Relaxed surfaces of TaHf2B6 (P6/mmm)

Miller indices refer to the conventional cell with roughly a = 3.1 Å, c = 10.2 Å. A slab's termination, or an adsorbate's site, needn't be the most stable one. Unless it was free, the lattice is the bulk crystal's, which may come from another functional.

A (10-13) slab (30 B, 10 Hf and 5 Ta atoms), relaxed in r2SCAN:
45
Lattice="3.1204 0 0 1.5602 13.0673 0 0 0 24.2566" pbc="T T F"
B 1.56 0.777 7.558
B 3.12 5.251 7.593
B 1.56 9.667 7.645
Hf 3.12 2.658 7.855
Hf 1.56 7.122 7.899
B 3.12 0.18 8.007
B 3.12 9.027 8.025
Ta 3.12 11.415 8.035
B 1.56 4.621 8.066
B 1.56 3.465 9.601
B 3.12 7.891 9.648
B 1.56 12.146 9.663
Hf 1.56 0.969 10.006
Hf 3.12 5.402 10.016
Ta 1.56 9.73 10.044
B 3.12 2.896 10.303
B 1.56 7.315 10.343
B 3.12 11.569 10.351
B 3.12 1.788 11.779
B 1.56 6.2 11.789
B 3.12 10.448 11.781
Hf 1.56 3.708 12.116
Ta 3.12 8.038 12.128
Hf 1.56 12.367 12.14
B 1.56 1.22 12.477
B 3.121 5.627 12.476
B 1.56 9.875 12.468
B 3.12 4.506 13.906
B 1.56 8.761 13.914
B 1.56 0.112 13.954
Ta 1.56 6.345 14.213
Hf 3.121 10.673 14.241
Hf 3.121 2.039 14.25
B 1.56 3.929 14.593
B 3.121 8.185 14.609
B 1.56 12.61 14.656
B 1.56 2.828 16.249
Ta 3.121 4.66 16.222
B 3.121 7.048 16.232
B 1.561 11.455 16.191
Hf 1.561 0.35 16.401
Hf 1.561 8.954 16.358
B 1.561 6.409 16.612
B 3.121 2.231 16.698
B 3.121 10.824 16.664

A (11-26) slab (54 B, 18 Hf and 9 Ta atoms), relaxed in r2SCAN:
81
Lattice="5.4046 0 0 0 13.8802 0 0 0 24.2946" pbc="T T F"
B 1.864 1.229 7.582
B 3.541 1.229 7.582
Hf 2.702 3.576 7.562
B 1.86 5.97 7.629
B 3.544 5.97 7.629
Hf 2.702 8.252 7.61
B 1.847 10.66 7.698
B 3.557 10.66 7.698
Ta 2.702 12.825 7.76
B 0.889 0.137 8.528
B 4.516 0.137 8.528
Hf 0 2.493 8.617
B 0.901 4.831 8.557
B 4.503 4.831 8.557
B 0.892 9.517 8.585
B 4.512 9.517 8.585
Hf 0 7.195 8.663
Ta 0 11.776 8.736
B 1.801 3.783 9.806
B 3.603 3.783 9.806
Hf 2.702 1.445 9.873
Hf 2.702 6.137 9.898
B 1.8 8.476 9.856
B 3.605 8.476 9.856
Ta 2.702 10.729 9.923
B 1.802 13.007 9.858
B 3.603 13.007 9.858
Hf 0 0.379 10.97
B 0.895 2.723 10.961
B 4.51 2.723 10.961
Hf 0 5.061 10.967
B 0.895 7.403 10.994
B 4.51 7.403 10.994
Ta 0 9.679 10.986
B 0.895 11.937 10.986
B 4.51 11.937 10.986
B 1.797 1.679 12.147
B 3.607 1.679 12.147
Hf 2.702 4.019 12.142
Ta 2.702 8.619 12.147
B 1.794 10.884 12.143
B 3.61 10.884 12.143
B 1.794 6.354 12.152
B 3.61 6.354 12.152
Hf 2.702 13.219 12.152
B 0.895 0.635 13.333
B 4.51 0.635 13.333
Hf 0 2.979 13.324
B 0.895 5.301 13.309
B 4.51 5.301 13.309
Ta 0 7.559 13.308
B 0.895 9.836 13.3
B 4.51 9.836 13.3
Hf 0 12.177 13.328
Hf 2.702 1.913 14.422
B 1.802 4.232 14.437
B 3.603 4.232 14.437
Ta 2.702 6.51 14.372
B 1.8 8.763 14.439
B 3.605 8.763 14.439
Hf 2.702 11.101 14.397
B 1.801 13.455 14.489
B 3.603 13.455 14.489
Ta 0 5.462 15.559
Hf 0 10.043 15.632
Hf 0 0.865 15.677
B 0.892 7.722 15.71
B 4.512 7.722 15.71
B 0.901 12.407 15.737
B 4.503 12.407 15.737
B 0.889 3.221 15.767
B 4.516 3.221 15.767
Ta 2.702 4.413 16.535
B 1.847 6.578 16.597
B 3.557 6.578 16.597
B 1.864 2.129 16.713
B 3.541 2.129 16.713
Hf 2.702 8.986 16.684
B 1.86 11.268 16.665
B 3.544 11.268 16.665
Hf 2.702 13.663 16.733

A (0001) slab (12 B, 4 Hf and 2 Ta atoms), relaxed in r2SCAN with the first 9 atoms held:
18
Lattice="3.1204 0 0 -1.5602 2.7023 0 0 0 33.7736" pbc="T T F"
Hf 0 0 12.522
B 1.56 0.901 14.274
B 0 1.802 14.274
Hf 0 0 16.025
B 1.56 0.901 17.748
B 0 1.802 17.748
Ta 0 0 19.398
B 1.56 0.901 21.048
B 0 1.802 21.048
B 1.56 0.901 7.541
B 0 1.802 7.541
Ta 0 0 9.162
B 1.56 0.901 10.795
B 0 1.802 10.795
Hf 0 0 22.761
B 1.56 0.901 24.53
B 0 1.802 24.53
Hf 0 0 26.21

A (10-12) slab (60 B, 20 Hf and 10 Ta atoms), relaxed in r2SCAN with the first 36 atoms held:
90
Lattice="3.1204 0 0 0 23.1725 0 0 0 26.9788" pbc="T T F"
B 0 5.925 11.511
Ta 1.56 7.805 11.484
B 0 9.684 11.457
B 0 17.511 11.511
Ta 1.56 19.391 11.484
B 0 21.27 11.457
B 1.56 1.591 12.281
Hf 0 3.561 12.301
B 1.56 5.505 12.308
B 1.56 13.178 12.281
Hf 0 15.147 12.301
B 1.56 17.091 12.308
B 0 1.171 13.077
B 0 8.844 13.05
Hf 1.56 10.788 13.057
B 0 12.757 13.077
B 0 20.43 13.05
Hf 1.56 22.374 13.057
B 1.56 8.423 13.847
B 1.56 20.01 13.847
B 1.56 4.665 13.901
Ta 0 6.544 13.874
B 1.56 16.251 13.901
Ta 0 18.13 13.874
B 0 0.331 14.671
Hf 1.56 2.3 14.691
B 0 4.245 14.698
B 0 11.917 14.671
Hf 1.56 13.886 14.691
B 0 15.831 14.698
B 1.56 7.583 15.44
Hf 0 9.527 15.447
B 1.56 19.169 15.44
Hf 0 21.114 15.447
B 1.56 11.497 15.468
B 1.56 23.083 15.468
Hf 0 17.579 7.544
B 1.56 15.792 7.581
B 1.56 3.87 7.726
B 0 3.64 8.16
B 0 15.272 8.182
Hf 1.56 1.577 8.28
B 0 11.402 8.304
Hf 1.56 13.31 8.285
B 0 22.899 8.308
B 1.56 10.896 8.844
B 1.56 22.397 8.86
B 1.56 18.795 9.072
B 1.56 7.303 9.16
Ta 0 9.108 9.213
Ta 0 20.665 9.204
B 0 6.778 9.712
B 0 2.829 9.836
Hf 1.56 4.898 9.867
B 0 14.425 9.859
Hf 1.56 16.409 9.928
B 0 18.335 9.867
B 1.56 2.415 10.643
Hf 0 0.449 10.687
B 1.56 10.12 10.672
Hf 0 12.055 10.682
B 1.56 14 10.651
B 1.56 21.671 10.671
Ta 1.56 5.281 16.246
Ta 1.56 16.901 16.211
B 0 3.417 16.292
B 0 7.162 16.257
B 0 14.993 16.309
B 0 18.759 16.252
Hf 0 1.037 17.057
B 1.56 2.984 17.072
Hf 0 12.559 17.142
B 1.56 14.567 17.104
B 1.56 22.255 17.107
B 1.56 10.617 17.169
Hf 1.56 8.226 17.832
B 0 10.117 17.795
Hf 1.56 19.832 17.813
B 0 21.838 17.906
B 0 6.358 18.118
B 0 17.998 18.066
Ta 0 4.018 18.524
Ta 0 15.703 18.515
B 1.56 5.803 18.585
B 1.56 17.456 18.565
B 1.56 2.217 18.844
B 1.56 13.805 18.805
B 0 13.573 19.263
B 0 1.728 19.415
Hf 1.56 23.075 19.427
